Computed properties of Pb2AsI (P3m1)

The formula and the starting structure were drawn at random, so another structure may well be more stable.

How was it computed?
PBEsol: plane-wave DFT (ABINIT), gave the structure
G0W0@PBE: many-body GW (ABINIT), at the PBEsol geometry
PET-OMAD-S: machine-learned potential, relaxed for itself
TASK: meta-GGA DFT (GPAW), at the PBEsol geometry

Computing times, on virtual CPUs of a shared server
Method | k-points | One run
PBEsol (ABINIT) | 7×7×3 | 2.1 min on 2 CPUs
TASK (GPAW) | 7×7×3 | not given
HSE06@PBE (GPAW) | 4×4×2 | not given
G0W0@PBE (ABINIT) | 3×3×2 | 8.9 min on 8 CPUs
PET-OMAD-S | n/a | under 1 s on 1 CPU
One run is the wall time to compute the 4-atom cell from scratch, at fixed geometry with those k-points, plus any analysis of its bands, orbitals and charges, which differs between methods.

A machine-learned potential finds that this structure, once disturbed, distorts and gains at least 21 meV per atom. The G0W0@PBE k-mesh misses a band edge, which was reached by a step of 0.38 eV along the PBEsol bands. Spin-orbit coupling is left out of the properties listed below, though the crystal holds I and Pb. The formation energy's elemental references include the I2 molecule.

Where are the atoms?
The crystal is trigonal (P3m1). Its primitive cell in extended XYZ format, in Å:
4
Lattice="4.3558 0 0 -2.1779 3.7722 0 0 0 8.7252" pbc="T T T"
As 0 0 3.942
I 2.178 1.257 0.197
Pb 0 2.515 2.253
Pb 2.178 1.257 5.375

What does the calculation predict?
Property | Method and value
Band gap (eV) | PBEsol gives 0.07, G0W0@PBE gives 0.20, TASK gives 0.58
Formation energy (eV/atom) | PBEsol gives −0.287, PET-OMAD-S gives −0.267
Volume per atom (Å³) | PBEsol gives 35.84, PET-OMAD-S gives 35.63
Harmonic-mean electron mass (m_e) | TASK gives 0.387
Harmonic-mean hole mass (m_e) | TASK gives 0.23

What is known of its stability?
At 0 K, PET-OMAD-S finds it unstable against strain.